Relaxed structures: HgB2SnO6

One point defect at a time was put into HgB2SnO6: B vacancy; O vacancy; B-on-Hg antisite. The perfect cell has 40 atoms. Its lattice was held, and the atoms relaxed.

A neutral B vacancy in HgB2SnO6 (R-3), 40-atom cell, spin-polarized, relaxed in r2SCAN:
{"group": "R3", "cell": {"a": 9.792, "c": 15.955}, "sites": [["B", "3a", 0, 0, 0.7589], ["B", "9b", 0.0001, 0.5011, 0.2406], ["B", "9b", 0.1669, 0.3341, 0.0923], ["Hg", "3a", 0, 0, 0.0002], ["Hg", "9b", 0.0064, 0.5024, 0.999], ["O", "9b", 0.0152, 0.1479, 0.7576], ["O", "9b", 0.0152, 0.6472, 0.7569], ["O", "9b", 0.0192, 0.2027, 0.0895], ["O", "9b", 0.0334, 0.8479, 0.5762], ["O", "9b", 0.0349, 0.3483, 0.575], ["O", "9b", 0.1501, 0.685, 0.5745], ["O", "9b", 0.1506, 0.1321, 0.246], ["O", "9b", 0.1821, 0.4814, 0.0933], ["Sn", "3a", 0, 0, 0.5009], ["Sn", "9b", 0.1673, 0.3358, 0.8322]]}

A neutral B vacancy in HgB2SnO6 (R-3), 40-atom cell, spin-polarized, relaxed in PBEsol:
{"group": "R3", "cell": {"a": 9.802, "c": 15.903}, "sites": [["B", "3a", 0, 0, 0.7584], ["B", "9b", 0.0001, 0.5006, 0.2406], ["B", "9b", 0.1667, 0.3342, 0.0921], ["Hg", "3a", 0, 0, 0.9996], ["Hg", "9b", 0.0086, 0.5052, 0.9973], ["O", "9b", 0.0131, 0.6465, 0.7564], ["O", "9b", 0.0136, 0.1478, 0.757], ["O", "9b", 0.0201, 0.2007, 0.0897], ["O", "9b", 0.0332, 0.8475, 0.5761], ["O", "9b", 0.034, 0.3478, 0.5754], ["O", "9b", 0.1495, 0.1276, 0.2487], ["O", "9b", 0.1512, 0.6853, 0.5751], ["O", "9b", 0.1797, 0.4806, 0.0931], ["Sn", "3a", 0, 0, 0.5004], ["Sn", "9b", 0.1681, 0.8312, 0.8321]]}

A neutral O vacancy in HgB2SnO6 (R-3), 40-atom cell, relaxed in r2SCAN:
39
Lattice="4.8959 2.8267 -5.3182 0 5.6533 5.3182 4.8959 -2.8267 5.3182" pbc="T T T"
Sn 2.444 1.419 -2.639
O 5.697 1.709 -1.481
B 4.889 2.822 -1.499
O 5.46 4.07 -1.528
O 3.526 2.669 -1.422
Hg 9.76 -0.002 0.008
Hg 7.309 4.241 0.037
O 6.737 0.152 1.444
B 7.313 1.413 1.434
O 8.694 1.537 1.447
O 6.501 2.511 1.363
O 4.324 4.449 1.388
O 6.255 5.886 1.427
O 2.234 0.288 1.506
O 1.74 2.614 1.55
B 4.891 5.693 1.457
O 4.083 6.822 1.459
B 2.583 1.566 1.661
Sn 4.686 2.661 2.523
Sn 2.477 -1.407 2.679
Sn 9.78 2.841 2.656
O 5.895 3.997 3.692
B 7.251 4.187 3.728
O 8.107 3.105 3.782
O 7.805 5.448 3.831
O 5.725 -1.16 3.934
O 3.552 -0.195 3.937
B 4.916 -0.041 3.905
O 5.472 1.208 3.872
O 1.048 4.129 3.89
B 2.425 4.246 3.929
O 3.012 5.499 3.887
O 3.232 3.154 4.056
Hg 4.942 5.523 5.214
Hg 7.334 1.478 5.269
O 4.357 1.581 6.779
B 4.924 2.829 6.813
O 6.289 2.973 6.783
O 4.138 3.957 6.82

A neutral O vacancy in HgB2SnO6 (R-3), 40-atom cell, relaxed in PBEsol:
39
Lattice="4.9011 2.8297 -5.3009 0 5.6593 5.3009 4.9011 -2.8297 5.3009" pbc="T T T"
Sn 2.446 1.42 -2.63
O 5.697 1.7 -1.469
B 4.894 2.822 -1.495
O 5.479 4.067 -1.529
O 3.526 2.677 -1.409
Hg 7.315 4.245 0.037
O 6.518 2.525 1.344
O 6.73 0.157 1.432
B 7.322 1.416 1.42
O 8.709 1.526 1.433
O 4.315 4.457 1.371
B 4.895 5.7 1.45
O 6.265 5.88 1.421
O 2.23 0.288 1.491
O 4.096 6.84 1.451
O 1.757 2.632 1.556
B 2.574 1.565 1.663
Sn 4.692 2.658 2.514
Sn 9.786 2.845 2.649
Sn 2.481 -1.41 2.671
O 5.893 4.015 3.676
B 7.255 4.192 3.712
O 8.102 3.099 3.767
O 7.824 5.45 3.825
O 5.724 -1.172 3.931
O 3.555 -0.173 3.916
B 4.926 -0.039 3.896
O 5.5 1.207 3.873
O 1.043 4.142 3.887
B 2.425 4.247 3.926
O 3.026 5.499 3.881
O 3.228 3.146 4.061
Hg 4.948 5.529 5.195
Hg 7.349 1.479 5.253
Hg 9.763 5.653 5.305
O 4.349 1.588 6.755
B 4.931 2.834 6.79
O 6.301 2.966 6.756
O 4.152 3.974 6.793

A neutral B-on-Hg antisite in HgB2SnO6 (R-3), 40-atom cell, relaxed in r2SCAN:
40
Lattice="4.8959 2.8267 -5.3182 0 5.6533 5.3182 4.8959 -2.8267 5.3182" pbc="T T T"
O 5.69 1.757 -1.581
B 4.903 2.879 -1.601
O 5.497 4.123 -1.624
O 3.538 2.733 -1.543
B 1.095 0.318 -0.432
Hg 4.948 0.076 0.035
Hg 7.299 4.148 -0.013
O 1.651 0.418 0.823
B 2.281 1.571 1.342
O 4.196 6.701 1.275
O 8.6 1.539 1.378
O 4.354 4.314 1.441
B 4.932 5.57 1.419
O 6.695 0.121 1.521
B 7.259 1.387 1.477
O 6.388 2.449 1.478
O 1.557 2.715 1.502
O 6.314 5.67 1.479
O 3.604 1.486 1.597
Sn 9.605 2.787 2.545
Sn 2.677 7.073 2.464
Sn 4.783 2.744 2.734
Sn 7.361 6.846 2.757
O 8.091 3.034 3.848
O 3.261 5.588 3.756
O 3.488 -0.318 3.929
O 5.405 1.044 3.903
O 3.08 3.211 3.882
B 7.259 4.14 3.914
B 4.84 -0.188 3.998
O 5.896 3.923 3.983
B 2.526 4.442 3.956
O 7.804 5.371 3.986
O 5.675 -1.362 4.138
O 1.178 4.699 4.285
Hg 7.339 1.455 5.319
O 4.281 1.656 6.869
B 4.902 2.882 6.893
O 6.268 2.962 6.895
O 4.116 4.013 6.875

A neutral B-on-Hg antisite in HgB2SnO6 (R-3), 40-atom cell, relaxed in PBEsol:
40
Lattice="4.9011 2.8297 -5.3009 0 5.6593 5.3009 4.9011 -2.8297 5.3009" pbc="T T T"
O 5.68 1.738 -1.554
B 4.905 2.876 -1.587
O 5.521 4.113 -1.618
O 3.533 2.747 -1.528
B 1.096 0.319 -0.434
Hg 4.943 0.069 0.037
Hg 7.304 4.158 -0.017
O 1.655 0.418 0.824
B 2.291 1.572 1.337
O 4.216 6.725 1.274
O 8.618 1.517 1.375
O 4.34 4.322 1.425
B 4.932 5.576 1.413
O 6.684 0.129 1.504
B 7.269 1.392 1.469
O 6.412 2.473 1.464
O 1.575 2.727 1.502
O 6.321 5.659 1.464
O 3.622 1.479 1.577
Sn 9.613 2.788 2.537
Sn 2.676 7.082 2.452
Sn 4.792 2.753 2.724
Sn 7.363 6.858 2.747
O 8.088 3.027 3.847
O 3.271 5.589 3.755
O 3.483 -0.294 3.927
O 5.426 1.047 3.897
O 3.081 3.204 3.885
B 7.27 4.151 3.9
B 2.525 4.442 3.949
B 4.844 -0.184 3.99
O 5.899 3.953 3.975
O 7.842 5.375 3.965
O 5.664 -1.366 4.123
O 1.174 4.702 4.267
Hg 7.34 1.451 5.301
O 4.269 1.657 6.823
B 4.904 2.881 6.863
O 6.277 2.946 6.866
O 4.132 4.027 6.852
